Relaxed surfaces of Ni6As5Te3 (P-3m1)

Miller indices refer to the conventional cell with roughly a = 7.5 Å, c = 10.2 Å. A slab's termination, or an adsorbate's site, needn't be the most stable one. Unless it was free, the lattice is the bulk crystal's, which may come from another functional.

A (0001) slab (10 As, 12 Ni and 6 Te atoms), relaxed in RPBE:
28
Lattice="7.3243 0 0 -3.6621 6.343 0 0 0 22.1444" pbc="T T F"
Te 0 2.114 7.088
Te -1.832 5.286 7.088
Te 1.832 5.286 7.088
As 3.662 2.114 7.407
Ni 0 0 8.543
Ni -1.829 3.173 8.536
Ni 1.829 3.173 8.536
Ni 0 6.341 8.536
As 1.85 1.068 9.735
As 5.475 1.068 9.735
As 3.662 4.207 9.735
As 0 4.229 9.823
Ni 0 0 11.072
Ni 3.662 0 11.072
Ni -1.831 3.172 11.072
Ni 1.831 3.172 11.072
As 3.662 2.114 12.322
As 0 2.136 12.41
As -1.812 5.275 12.41
As 1.812 5.275 12.41
Ni 0 0 13.601
Ni 3.662 0.002 13.608
Ni 1.833 3.17 13.608
Ni 5.491 3.17 13.608
As 0 4.229 14.738
Te 1.83 1.057 15.056
Te 5.494 1.057 15.056
Te 3.662 4.229 15.056

A (0001) slab with H added as an adsorbate (10 As, 1 H, 12 Ni and 6 Te atoms), relaxed in RPBE with the first 16 atoms held:
29
Lattice="7.3243 0 0 -3.6621 6.343 0 0 0 22.1444" pbc="T T F"
Te 0 2.114 5.838
Te -1.832 5.286 5.838
Te 1.832 5.286 5.838
As 3.662 2.114 6.157
Ni 0 0 7.293
Ni -1.829 3.173 7.286
Ni 1.829 3.173 7.286
Ni 0 6.341 7.286
As 1.85 1.068 8.485
As 5.475 1.068 8.485
As 3.662 4.207 8.485
As 0 4.229 8.573
Ni 0 0 9.822
Ni 3.662 0 9.822
Ni -1.831 3.172 9.822
Ni 1.831 3.172 9.822
As 0 2.098 11.108
As 3.662 2.114 11.088
As -1.845 5.294 11.108
As 1.845 5.294 11.108
Ni 0 0 12.361
Ni 3.662 0.031 12.377
Ni 1.858 3.156 12.377
Ni 5.467 3.156 12.377
As 0 4.229 13.376
Te 1.826 1.054 13.831
Te 5.498 1.054 13.831
Te 3.662 4.235 13.831
H 0 4.229 14.924

A (0001) slab with H added as an adsorbate (10 As, 1 H, 12 Ni and 6 Te atoms), relaxed in RPBE with the first 16 atoms held:
29
Lattice="7.3243 0 0 -3.6621 6.343 0 0 0 22.1444" pbc="T T F"
Te 0 2.114 5.838
Te -1.832 5.286 5.838
Te 1.832 5.286 5.838
As 3.662 2.114 6.157
Ni 0 0 7.293
Ni -1.829 3.173 7.286
Ni 1.829 3.173 7.286
Ni 0 6.341 7.286
As 1.85 1.068 8.485
As 5.475 1.068 8.485
As 3.662 4.207 8.485
As 0 4.229 8.573
Ni 0 0 9.822
Ni 3.662 0 9.822
Ni -1.831 3.172 9.822
Ni 1.831 3.172 9.822
As 3.67 2.11 11.102
As -1.808 5.273 11.086
As 0.014 2.12 11.154
As 1.833 5.271 11.154
Ni -1.802 3.158 12.339
Ni -3.62 6.319 12.347
Ni 0.027 6.324 12.339
Ni 1.876 3.146 12.391
As -0.327 4.418 13.707
Te 1.879 0.991 13.831
Te 5.524 1.039 13.801
H 1.113 3.586 13.79
Te 3.744 4.22 13.831
